Relaxed structures from a DFT study of a Ga vacancy near the interface of Al2O3 on GaN(0001)

They can include metastable forms and reference structures, such as a clean host or a free molecule. Learned potentials proposed many of the starting structures, and made any amorphous part.

A periodic cell (Al52Ga74H4N75O79, charge +4, net moment 1 μB), relaxed in r2SCAN:
284
Lattice="11.4785 0 0 -0.4415 11.47 0 -0.3313 -0.3754 23.6772" pbc="T T T"
N 0.785 10.11 0.01
N 8.742 2.436 0.111
N 2.606 4.041 0.075
N 10.972 4.749 0.086
N 10.029 7.854 0.12
N 6.531 0.148 0.215
N 0.325 1.693 0.173
N 1.721 7.066 0.234
N 3.886 9.399 0.173
N 9.123 10.812 0.265
N 5.026 6.462 0.399
N 6.766 8.237 0.357
Ga 5.098 1.433 0.685
Ga 2.152 2.214 0.698
Ga 2.508 10.658 0.737
Ga 8.307 0.649 0.847
Ga 10.486 2.997 0.788
Ga 7.255 3.364 0.797
Ga 4.361 4.461 0.835
Ga 1.287 5.237 0.78
Ga 0.347 8.397 0.763
Ga 10.947 11.334 0.78
Ga 9.985 6.143 0.856
Ga 3.438 7.677 0.865
Ga 8.698 8.998 0.896
Ga 5.583 9.861 0.871
N 6.219 7.071 0.993
N 6.393 6.909 2.406
N 7.366 3.748 2.648
N 5.16 1.465 2.655
N 2.09 2.224 2.658
N 10.481 2.985 2.715
N 4.279 4.513 2.739
N 1.198 5.282 2.715
N 9.595 6.05 2.691
N 0.31 8.345 2.706
N 2.509 10.646 2.692
N 10.925 11.39 2.713
N 8.262 0.709 2.758
N 3.382 7.612 2.763
N 8.698 9.1 2.788
N 5.601 9.9 2.767
Ga 7.823 5.526 3.25
Ga 4.662 6.303 3.348
Ga 6.483 0.227 3.393
Ga 3.396 0.954 3.358
Ga 0.341 1.7 3.366
Ga 8.735 2.48 3.397
Ga 5.585 3.223 3.379
Ga 2.501 3.985 3.381
Ga 10.935 4.741 3.402
Ga 1.614 7.067 3.395
Ga 10.045 7.852 3.419
Ga 6.928 8.663 3.388
Ga 3.819 9.401 3.411
Ga 0.765 10.128 3.392
Ga 9.166 10.908 3.403
N 7.798 5.559 5.186
N 6.493 0.202 5.315
N 3.397 0.954 5.298
N 0.322 1.706 5.306
N 8.71 2.492 5.315
N 5.614 3.239 5.292
N 2.508 4.003 5.314
N 10.907 4.769 5.321
N 4.74 6.316 5.264
N 1.631 7.06 5.323
N 10.036 7.827 5.329
N 6.932 8.599 5.297
N 3.836 9.38 5.329
N 0.754 10.117 5.322
N 9.153 10.899 5.329
Ga 7.377 3.767 5.934
Ga 4.284 4.52 5.931
Ga 9.571 6.043 5.946
Ga 6.498 6.819 5.939
Ga 11.365 -0.073 5.997
Ga 8.261 0.697 5.98
Ga 5.156 1.457 5.971
Ga 2.076 2.216 5.99
Ga 10.486 2.975 5.985
Ga 1.194 5.282 5.997
Ga 3.398 7.589 5.956
Ga 0.325 8.341 6.003
Ga 8.715 9.114 5.976
Ga 5.602 9.891 5.971
Ga 2.506 10.649 5.989
N -0.101 -0.088 7.937
N 8.267 0.686 7.913
N 5.151 1.463 7.897
N 2.072 2.211 7.935
N 10.492 2.965 7.923
N 7.385 3.762 7.868
N 4.29 4.528 7.858
N 1.189 5.275 7.945
N 9.57 6.032 7.881
N 6.513 6.831 7.862
N 3.4 7.584 7.887
N 0.324 8.325 7.936
N 8.733 9.11 7.906
N 5.608 9.898 7.9
N 2.502 10.637 7.92
Ga 8.711 2.473 8.535
Ga 5.609 3.247 8.508
Ga 2.544 3.995 8.541
Ga 7.808 5.543 8.545
Ga 4.742 6.316 8.488
Ga 6.951 8.633 8.518
Ga 3.837 9.376 8.545
Ga 6.488 0.22 8.573
Ga 3.4 0.935 8.587
Ga 0.317 1.676 8.624
Ga 10.878 4.761 8.566
Ga 1.652 7.065 8.584
Ga 10.037 7.804 8.567
Ga 0.761 10.097 8.628
Ga 9.171 10.899 8.586
N 5.607 3.255 10.436
N 4.758 6.333 10.403
N 6.966 8.682 10.441
N 6.465 0.271 10.517
N 3.381 0.917 10.532
N 8.718 2.472 10.464
N 2.579 3.988 10.496
N 10.855 4.755 10.533
N 7.779 5.544 10.493
N 10.045 7.772 10.51
N 3.832 9.384 10.477
N 9.198 10.91 10.528
N 0.313 1.641 10.606
N 1.679 7.03 10.56
N 0.773 10.028 10.587
Ga 7.373 3.73 11.044
Ga 1.198 5.219 11.015
Ga 2.097 2.208 11.139
Ga 10.453 2.939 11.133
Ga 4.358 4.569 11.062
Ga 6.485 6.885 11.059
Ga 3.469 7.6 11.088
Ga 8.755 9.132 11.074
Ga 5.607 9.941 11.068
Ga 8.261 0.694 11.183
Ga 5.106 1.528 11.18
Ga 9.512 6.036 11.203
Ga 0.317 8.239 11.242
Ga 2.514 10.607 11.225
Ga -0.528 11.281 11.322
H 8.319 0.677 12.72
O 6.552 7.413 12.825
O 7.321 3.35 12.865
O 4.8 4.788 12.9
O 1.053 4.997 12.855
O 3.88 7.531 12.889
O 9.069 9.008 12.909
O 5.31 10.041 12.881
O 4.692 1.962 12.983
O 1.847 2.385 12.976
O 8.993 6.171 13.046
O 10.412 2.987 13.083
O 0.215 7.845 13.139
O -0.253 10.724 13.138
O 2.535 10.799 13.105
Al 8.113 7.723 13.61
Al 5.629 3.316 13.738
Al 0.58 3.483 13.738
Al 5.276 8.432 13.791
Al 8.739 2.873 13.889
Al 4.064 6.081 13.888
Al 0.855 6.383 13.931
Al 4.14 10.941 13.972
Al 10.577 9.207 14.05
Al 2.98 2.309 14.357
Al 1.143 11.059 14.368
Al 9.365 5.732 14.727
O 2.46 6.179 14.732
O 8.706 1.324 14.8
O 6.965 8.64 14.844
O -0.305 5.374 14.919
O 5.59 0.493 15.019
O 4.154 3.559 14.958
O 9.634 7.618 15.022
O 4.271 9.448 14.987
O 9.008 4.06 15.145
O 5.092 6.846 15.082
O 3.138 0.684 15.183
O 6.718 2.983 15.208
O 0.498 0.72 15.298
O 1.44 3.097 15.284
O 0.67 9.515 15.283
O 9.455 10.244 15.278
Al 10.211 0.51 15.426
Al 7.063 1.197 15.615
O 7.636 5.996 15.701
Al 7.916 9.7 15.923
Al 6.514 7.333 16.108
Al 7.51 4.255 16.242
Al 4.542 0.857 16.499
Al 2.531 6.54 16.455
Al 0.693 2.077 16.626
O 7.236 11.119 16.596
Al 4.284 3.948 16.656
Al -0.115 5.278 16.703
Al 4.128 9.203 16.674
O 10.383 1.61 16.822
O 0.819 6.765 16.814
Al 9.563 7.714 16.8
O 2.711 8.22 16.904
Al 0.94 8.833 16.915
O 7.967 8.34 17.09
O 6.163 1.483 17.242
O 5.894 4.526 17.234
O 3.797 2.367 17.283
O 9.851 6.052 17.309
O 3.201 5.205 17.411
O 5.385 8.084 17.367
O 0.197 3.757 17.536
O 4.046 10.782 17.499
O 10.702 8.762 17.602
O 8.564 3.885 17.756
Al 9.487 2.442 18.044
Al 7.105 0.351 18.111
O 1.49 1.506 18.244
O 1.557 9.811 18.46
O 8.483 1.156 18.768
Al 9.11 5.376 18.781
Al 3.241 2.292 18.947
Al 5.841 4.616 18.988
Al 5.098 7.669 19.052
Al 1.508 -0.06 19.183
Al 10.227 9.239 19.27
O 5.924 10.772 19.332
O -0.657 10.995 19.297
Al 0.362 3.421 19.366
Al 2.972 5.335 19.367
O 4.686 5.991 19.396
Al 4.105 10.658 19.375
O 10.521 2.228 19.498
O 2.203 3.705 19.495
O 1.705 6.617 19.497
O 3.796 8.809 19.495
O 8.653 10.118 19.547
O 3.402 0.597 19.612
O 10.702 4.923 19.65
O 7.455 5.199 19.57
Al 9.855 0.489 19.7
O 4.85 3.306 19.673
Al 1.984 8.453 19.654
O 9.599 7.234 19.79
Al -0.104 6.647 19.996
O 6.522 8.003 19.995
Al 7.077 9.631 19.966
O 0.191 8.496 20.122
O 1.584 -0.29 21.121
Al 7.578 5.047 21.305
O 9.295 0.608 21.445
O 6.728 2.083 21.352
O 0.569 3.511 21.355
O 3.151 5.162 21.443
O 4.005 10.642 21.353
Al 5.236 2.939 21.493
O 2.068 8.64 21.494
Al 3.166 0.458 21.639
O 3.467 2.281 21.569
O 8.903 3.883 21.632
O -0.496 6.272 21.737
O 10.048 9.254 21.699
Al 0.495 9.58 21.74
Al 2.287 3.639 21.822
Al 10.652 4.491 21.827
O 5.896 4.752 21.76
Al 9.608 7.442 21.809
O 4.821 7.61 21.795
O 7.226 9.562 21.786
Al 8.338 2.103 21.894
O 7.929 6.667 21.935
Al 6.598 7.888 21.911
Al 3.68 9.015 21.984
Al 4.575 5.894 22.118
Al 8.764 10.411 22.107
H -0.02 1.314 22.828
H 6.2 -0.26 22.869
H 1.38 6.712 22.89
N 3.065 0.525 23.635
N 5.248 2.858 23.672

A periodic cell (Al52Ga74H4N75O79, charge +4, net moment 1 μB), relaxed in r2SCAN:
284
Lattice="11.4785 0 0 -0.4415 11.47 0 -0.3313 -0.3754 23.6772" pbc="T T T"
N 2.526 3.995 0.046
N 0.802 10.105 0.014
N 8.719 2.483 0.1
N 10.94 4.772 0.089
N 10.062 7.886 0.12
N 7.026 8.793 0.093
N 6.53 0.198 0.221
N 0.308 1.712 0.164
N 1.743 7.054 0.248
N 3.917 9.361 0.201
N 9.18 10.913 0.241
N 4.922 6.267 0.412
Ga 5.092 1.427 0.679
Ga 2.124 2.179 0.685
Ga 2.533 10.625 0.739
Ga 8.309 0.692 0.832
Ga 10.464 3.014 0.782
Ga 7.222 3.418 0.786
Ga 4.24 4.338 0.817
Ga 1.257 5.234 0.774
Ga 9.947 6.176 0.847
Ga 0.369 8.389 0.761
Ga 8.76 9.107 0.839
Ga 5.637 9.877 0.839
Ga 10.98 11.357 0.769
Ga 3.471 7.633 0.901
N 6.156 6.209 1.049
N 6.243 6.443 2.298
N 5.141 1.447 2.66
N 2.071 2.196 2.653
N 10.467 2.974 2.714
N 7.357 3.697 2.666
N 4.224 4.454 2.732
N 1.179 5.269 2.715
N 9.574 6.046 2.689
N 0.298 8.336 2.711
N 2.513 10.626 2.7
N 10.938 11.382 2.711
N 8.259 0.687 2.755
N 3.352 7.6 2.796
N 8.713 9.099 2.763
N 5.597 9.877 2.761
Ga 7.83 5.468 3.267
Ga 6.47 0.241 3.389
Ga 3.381 0.936 3.359
Ga 0.329 1.694 3.367
Ga 8.722 2.459 3.397
Ga 5.569 3.204 3.381
Ga 2.458 3.951 3.388
Ga 10.916 4.733 3.397
Ga 4.556 6.247 3.386
Ga 1.584 7.055 3.404
Ga 10.037 7.838 3.418
Ga 3.814 9.383 3.421
Ga 0.766 10.113 3.394
Ga 9.192 10.927 3.399
Ga 7.004 8.894 3.498
N 7.791 5.543 5.197
N 6.485 0.19 5.314
N 3.386 0.942 5.302
N 0.311 1.697 5.308
N 8.701 2.477 5.32
N 5.602 3.228 5.297
N 2.491 3.989 5.321
N 10.893 4.759 5.32
N 4.72 6.297 5.282
N 1.618 7.046 5.333
N 10.027 7.816 5.331
N 6.934 8.604 5.337
N 3.83 9.368 5.34
N 0.746 10.105 5.327
N 9.149 10.888 5.328
Ga 7.367 3.751 5.941
Ga 4.267 4.498 5.945
Ga 6.487 6.798 5.933
Ga 11.362 -0.08 6.002
Ga 8.255 0.687 5.986
Ga 5.144 1.448 5.974
Ga 2.064 2.202 5.997
Ga 10.476 2.966 5.988
Ga 1.179 5.269 6.004
Ga 9.563 6.032 5.953
Ga 3.381 7.579 5.969
Ga 0.317 8.33 6.009
Ga 8.738 9.109 6.008
Ga 5.576 9.896 6.002
Ga 2.496 10.639 5.995
N -0.107 -0.095 7.94
N 8.26 0.676 7.917
N 5.145 1.454 7.899
N 2.065 2.202 7.94
N 10.486 2.958 7.926
N 7.378 3.753 7.874
N 4.281 4.518 7.867
N 9.564 6.025 7.887
N 6.506 6.825 7.856
N 3.392 7.576 7.896
N 0.318 8.317 7.941
N 8.732 9.103 7.925
N 5.6 9.892 7.918
N 2.495 10.629 7.925
N 1.18 5.265 7.951
Ga 8.706 2.464 8.541
Ga 5.602 3.238 8.514
Ga 2.535 3.986 8.549
Ga 7.801 5.537 8.548
Ga 4.736 6.308 8.492
Ga 6.945 8.623 8.525
Ga 6.482 0.216 8.584
Ga 3.393 0.927 8.592
Ga 0.31 1.669 8.63
Ga 10.87 4.752 8.574
Ga 1.645 7.056 8.591
Ga 10.035 7.793 8.58
Ga 3.826 9.367 8.556
Ga 0.754 10.089 8.634
Ga 9.167 10.896 8.598
N 5.603 3.249 10.438
N 4.755 6.328 10.405
N 6.962 8.676 10.445
N 6.46 0.267 10.523
N 3.377 0.911 10.535
N 8.716 2.464 10.468
N 2.575 3.983 10.5
N 10.851 4.748 10.54
N 7.776 5.54 10.494
N 10.042 7.766 10.518
N 3.828 9.378 10.483
N 9.194 10.905 10.535
N 0.309 1.634 10.609
N 1.675 7.024 10.565
N 0.769 10.022 10.589
Ga 7.37 3.725 11.043
Ga 1.195 5.213 11.021
Ga 2.093 2.202 11.142
Ga 10.45 2.933 11.139
Ga 4.355 4.564 11.065
Ga 6.482 6.878 11.067
Ga 3.466 7.593 11.094
Ga 8.752 9.127 11.079
Ga 5.604 9.936 11.072
Ga 8.256 0.688 11.192
Ga 5.101 1.525 11.186
Ga 9.509 6.03 11.212
Ga 0.315 8.234 11.25
Ga 2.51 10.601 11.228
Ga -0.531 11.276 11.328
H 8.308 0.661 12.727
O 6.554 7.413 12.828
O 7.323 3.353 12.862
O 4.806 4.793 12.897
O 1.059 4.996 12.859
O 3.88 7.528 12.892
O 9.07 9.008 12.91
O 5.308 10.038 12.882
O 4.686 1.974 12.984
O 1.847 2.382 12.976
O 10.414 2.989 13.085
O 8.995 6.171 13.051
O 0.22 7.843 13.142
O -0.251 10.72 13.139
O 2.535 10.795 13.103
Al 8.114 7.725 13.616
Al 5.632 3.323 13.738
Al 0.585 3.482 13.742
Al 5.277 8.431 13.794
Al 8.74 2.885 13.894
Al 4.068 6.079 13.894
Al 0.864 6.383 13.936
Al 4.138 10.94 13.975
Al 10.58 9.206 14.055
Al 2.99 2.311 14.352
Al 1.147 11.058 14.368
Al 9.372 5.741 14.736
O 2.467 6.175 14.739
O 8.712 1.33 14.79
O 6.967 8.65 14.842
O -0.299 5.378 14.92
O 5.596 0.496 15.007
O 4.161 3.568 14.956
O 9.641 7.629 15.019
O 4.272 9.448 14.986
O 9.015 4.068 15.148
O 5.098 6.851 15.081
O 3.147 0.681 15.173
O 6.728 2.993 15.199
O 0.504 0.721 15.291
O 1.451 3.096 15.282
O 0.681 9.515 15.281
O 9.459 10.25 15.277
Al 10.217 0.517 15.42
Al 7.067 1.204 15.602
O 7.639 6.005 15.689
Al 7.918 9.712 15.922
Al 6.52 7.341 16.106
Al 7.513 4.267 16.24
Al 4.548 0.856 16.493
Al 2.54 6.532 16.464
Al 0.708 2.074 16.623
O 7.244 11.137 16.587
Al 4.292 3.948 16.659
Al -0.111 5.286 16.704
Al 4.134 9.204 16.674
O 10.393 1.623 16.808
O 0.828 6.767 16.818
Al 9.574 7.735 16.798
O 2.724 8.214 16.902
Al 0.958 8.832 16.914
O 7.972 8.347 17.084
O 6.164 1.5 17.222
O 5.9 4.532 17.232
O 3.804 2.366 17.273
O 9.851 6.068 17.29
O 3.209 5.198 17.421
O 5.394 8.088 17.364
O 0.207 3.764 17.53
O 4.042 10.783 17.492
O 10.724 8.774 17.592
O 8.568 3.913 17.75
Al 9.504 2.478 18.023
Al 7.119 0.388 18.099
O 1.525 1.485 18.215
O 1.575 9.802 18.462
O 8.49 1.203 18.75
Al 9.109 5.413 18.774
Al 3.234 2.28 18.931
Al 5.847 4.62 18.989
Al 5.109 7.671 19.049
Al 1.539 -0.064 19.179
Al 10.254 9.267 19.255
O 5.93 10.795 19.293
O -0.625 11.017 19.301
Al 0.353 3.461 19.367
Al 2.984 5.327 19.387
O 4.696 5.996 19.4
O 8.681 10.155 19.414
Al 4.123 10.654 19.375
O 10.544 2.246 19.466
O 2.199 3.692 19.502
O 1.714 6.614 19.501
O 3.81 8.803 19.503
O 3.418 0.589 19.614
O 10.702 4.952 19.625
O 7.455 5.23 19.56
Al 9.876 0.516 19.657
O 4.846 3.308 19.663
Al 2 8.447 19.663
O 9.607 7.255 19.77
Al 7.12 9.664 19.877
Al -0.1 6.661 19.99
O 6.523 8.048 19.984
O 0.206 8.505 20.125
O 1.605 -0.3 21.123
O 6.718 2.053 21.345
O 0.545 3.537 21.341
Al 7.581 5.093 21.3
O 9.329 0.663 21.407
O 3.161 5.14 21.427
O 4.018 10.619 21.364
Al 5.236 2.923 21.48
O 2.086 8.625 21.506
Al 3.182 0.44 21.645
O 3.462 2.267 21.567
O 8.895 3.908 21.611
O 5.915 4.722 21.747
O -0.503 6.288 21.728
O 10.053 9.29 21.675
Al 0.513 9.579 21.742
O 7.28 9.69 21.657
Al 2.27 3.623 21.789
Al 10.635 4.512 21.835
Al 9.614 7.473 21.806
Al 8.331 2.126 21.873
O 7.936 6.714 21.916
O 4.865 7.573 21.854
Al 6.642 7.999 21.883
Al 3.704 8.982 22.003
Al 4.597 5.847 22.12
Al 8.795 10.482 22.086
H -0.043 1.33 22.819
H 6.209 -0.221 22.875
H 1.413 6.711 22.904
N 3.061 0.501 23.641
N 5.214 2.835 23.671

A periodic cell (Al52Ga74H4N75O79, charge +3), relaxed in r2SCAN:
284
Lattice="11.4785 0 0 -0.4415 11.47 0 -0.3313 -0.3754 23.6772" pbc="T T T"
N 0.775 10.109 0.018
N 8.731 2.447 0.109
N 2.598 4.047 0.073
N 10.956 4.766 0.08
N 6.519 0.135 0.228
N 0.319 1.695 0.177
N 1.725 7.075 0.248
N 3.871 9.399 0.18
N 10.041 7.85 0.264
N 6.796 8.272 0.342
N 9.11 10.816 0.284
N 4.996 6.432 0.389
Ga 5.101 1.436 0.679
Ga 2.152 2.222 0.698
Ga 2.51 10.659 0.739
Ga 10.478 3.002 0.784
Ga 7.249 3.409 0.791
Ga 4.371 4.5 0.82
Ga 1.283 5.247 0.781
Ga 0.378 8.405 0.821
Ga 10.936 11.333 0.791
Ga 8.287 0.66 0.854
Ga 9.957 6.111 0.922
N 6.414 6.884 0.922
Ga 3.487 7.652 0.872
Ga 8.641 9.003 0.93
Ga 5.597 9.81 0.871
N 6.426 6.886 2.468
N 5.157 1.473 2.653
N 2.087 2.231 2.659
N 10.48 2.991 2.714
N 7.366 3.755 2.651
N 4.281 4.522 2.735
N 1.193 5.288 2.719
N 9.592 6.042 2.745
N 0.316 8.353 2.748
N 2.504 10.655 2.697
N 10.92 11.393 2.724
N 8.258 0.718 2.766
N 3.38 7.615 2.777
N 8.687 9.105 2.819
N 5.595 9.905 2.777
Ga 7.778 5.562 3.252
Ga 4.692 6.321 3.334
Ga 6.476 0.225 3.389
Ga 3.397 0.962 3.354
Ga 0.338 1.706 3.365
Ga 8.727 2.494 3.392
Ga 5.585 3.232 3.37
Ga 2.509 3.995 3.374
Ga 10.935 4.74 3.42
Ga 1.626 7.069 3.409
Ga 10.039 7.858 3.432
Ga 6.904 8.637 3.386
Ga 3.817 9.405 3.408
Ga 0.766 10.14 3.408
Ga 9.156 10.912 3.409
N 7.8 5.559 5.205
N 6.494 0.206 5.316
N 3.399 0.959 5.298
N 0.324 1.71 5.307
N 8.714 2.497 5.316
N 5.618 3.244 5.29
N 2.511 4.007 5.313
N 10.913 4.768 5.337
N 4.744 6.319 5.267
N 1.634 7.061 5.337
N 10.038 7.83 5.344
N 6.931 8.6 5.307
N 3.835 9.385 5.333
N 0.756 10.124 5.337
N 9.156 10.903 5.338
Ga 7.381 3.774 5.933
Ga 4.289 4.527 5.924
Ga 9.569 6.043 5.948
Ga 6.501 6.819 5.944
Ga 11.366 -0.067 6.002
Ga 8.263 0.703 5.975
Ga 5.159 1.464 5.965
Ga 2.079 2.22 5.985
Ga 10.489 2.976 5.989
Ga 1.2 5.283 6.003
Ga 3.406 7.59 5.953
Ga 0.326 8.344 6.006
Ga 8.712 9.116 5.977
Ga 5.605 9.892 5.966
Ga 2.511 10.654 5.991
N -0.095 -0.082 7.944
N 8.275 0.689 7.91
N 5.156 1.466 7.894
N 2.077 2.214 7.932
N 10.5 2.966 7.929
N 7.394 3.763 7.871
N 4.296 4.53 7.855
N 9.577 6.034 7.887
N 6.52 6.831 7.872
N 3.409 7.587 7.889
N 0.329 8.329 7.942
N 8.739 9.112 7.911
N 5.614 9.898 7.898
N 2.509 10.643 7.924
N 1.197 5.276 7.953
Ga 8.717 2.474 8.536
Ga 5.617 3.251 8.501
Ga 2.554 3.993 8.54
Ga 7.816 5.544 8.55
Ga 4.749 6.316 8.489
Ga 6.957 8.633 8.517
Ga 3.844 9.38 8.541
Ga 6.496 0.22 8.559
Ga 3.404 0.942 8.588
Ga 0.328 1.681 8.631
Ga 10.882 4.763 8.567
Ga 1.661 7.07 8.578
Ga 10.042 7.804 8.57
Ga 0.768 10.101 8.628
Ga 9.176 10.9 8.585
N 5.619 3.258 10.427
N 4.767 6.33 10.406
N 6.975 8.679 10.442
N 6.483 0.264 10.498
N 3.388 0.927 10.534
N 8.728 2.472 10.465
N 2.591 3.985 10.494
N 10.864 4.756 10.534
N 7.792 5.544 10.501
N 10.053 7.77 10.516
N 3.842 9.389 10.476
N 9.208 10.908 10.529
N 0.329 1.645 10.617
N 1.69 7.037 10.554
N 0.784 10.033 10.587
Ga 7.381 3.73 11.046
Ga 1.212 5.223 10.993
Ga 10.463 2.941 11.134
Ga 4.368 4.564 11.061
Ga 6.496 6.883 11.062
Ga 3.48 7.604 11.08
Ga 8.763 9.13 11.078
Ga 5.62 9.942 11.058
Ga 8.271 0.692 11.177
Ga 5.133 1.52 11.159
Ga 2.11 2.215 11.172
Ga 9.523 6.033 11.221
Ga 0.326 8.243 11.236
Ga 2.524 10.617 11.221
Ga -0.519 11.286 11.319
H 8.322 0.671 12.714
O 1.084 5.019 12.826
O 6.567 7.405 12.83
O 7.323 3.352 12.865
O 4.795 4.763 12.907
O 3.899 7.535 12.88
O 9.077 8.995 12.91
O 5.334 10.046 12.872
O 4.782 1.886 12.958
O 1.839 2.427 13.011
O 10.406 2.999 13.078
O 9.015 6.151 13.07
O 0.228 7.854 13.135
O -0.247 10.732 13.132
O 2.547 10.821 13.103
Al 8.133 7.702 13.621
Al 5.62 3.274 13.73
Al 0.542 3.558 13.759
Al 5.292 8.44 13.789
Al 8.736 2.873 13.882
Al 4.081 6.084 13.876
Al 0.875 6.392 13.911
Al 4.165 10.966 13.942
Al 10.585 9.212 14.047
Al 1.149 11.077 14.359
Al 2.877 2.338 14.458
O 2.476 6.173 14.713
O 8.696 1.321 14.793
Al 9.377 5.723 14.779
O 6.973 8.637 14.844
O -0.267 5.295 14.851
O 5.579 0.485 15.042
O 4.137 3.525 14.962
O 9.653 7.612 15.023
O 4.279 9.463 14.97
O 9.002 4.043 15.148
O 5.086 6.857 15.084
O 3.105 0.703 15.208
O 6.702 2.97 15.208
O 0.485 0.731 15.293
O 1.393 3.12 15.32
O 0.697 9.532 15.254
O 9.46 10.247 15.26
Al 10.199 0.511 15.421
Al 7.059 1.189 15.622
O 7.607 5.979 15.68
Al 7.938 9.683 15.925
Al 6.517 7.331 16.107
Al 7.499 4.241 16.236
Al 2.541 6.533 16.438
Al 4.533 0.852 16.509
Al -0.068 5.213 16.643
O 7.247 11.104 16.598
Al 0.664 2.054 16.655
Al 4.285 3.94 16.661
Al 4.136 9.203 16.657
O 10.358 1.586 16.836
O 0.822 6.724 16.768
Al 9.596 7.672 16.821
O 2.712 8.219 16.873
Al 0.967 8.862 16.882
O 9.844 5.943 17.105
O 7.992 8.314 17.077
O 6.164 1.469 17.25
O 5.887 4.519 17.234
O 3.796 2.363 17.296
O 3.192 5.195 17.399
O 5.392 8.091 17.367
O 0.183 3.723 17.544
O 10.738 8.799 17.507
O 4.032 10.773 17.499
O 8.54 3.869 17.751
Al 7.106 0.334 18.114
Al 9.474 2.439 18.061
O 1.491 1.476 18.232
O 1.553 9.799 18.458
Al 9.119 5.427 18.691
O 8.478 1.141 18.783
Al 3.245 2.293 18.965
Al 5.84 4.627 18.992
Al 5.092 7.672 19.057
Al 1.498 -0.072 19.179
Al 10.212 9.21 19.172
O 5.915 10.754 19.326
O -0.668 10.977 19.267
Al 0.34 3.438 19.38
Al 2.953 5.34 19.377
O 4.669 5.995 19.373
O 9.637 7.201 19.354
Al 4.093 10.642 19.379
O 10.524 2.213 19.507
O 2.187 3.701 19.485
O 7.463 5.233 19.535
O 1.663 6.617 19.483
O 3.772 8.794 19.487
O 8.656 10.087 19.54
O 3.395 0.588 19.615
O 10.675 4.917 19.624
Al 9.856 0.472 19.703
O 4.848 3.31 19.675
Al 1.953 8.442 19.657
Al -0.18 6.665 19.931
O 6.509 8.001 20.012
Al 7.074 9.621 19.973
O 0.134 8.506 20.122
O 1.562 -0.296 21.117
O 6.716 2.062 21.346
Al 7.596 5.096 21.271
O 3.981 10.625 21.349
O 9.293 0.601 21.448
O 0.554 3.558 21.355
O 3.153 5.163 21.421
Al 5.239 2.945 21.499
O 2.041 8.631 21.489
Al 3.154 0.455 21.639
O 3.45 2.284 21.555
O 8.882 3.892 21.623
O 5.915 4.775 21.726
O 10.869 6.312 21.674
Al 0.473 9.573 21.743
Al 2.278 3.65 21.827
Al 10.614 4.51 21.817
O 4.813 7.61 21.803
O 10.009 9.214 21.762
O 7.203 9.595 21.784
Al 8.323 2.104 21.893
O 7.981 6.724 21.894
Al 6.593 7.912 21.959
Al 3.659 9.001 21.997
Al 4.575 5.889 22.137
Al 9.616 7.477 22.088
Al 8.743 10.414 22.13
H -0.027 1.307 22.832
H 6.198 -0.275 22.883
H 1.395 6.743 22.904
N 3.059 0.529 23.632
N 5.243 2.864 23.659
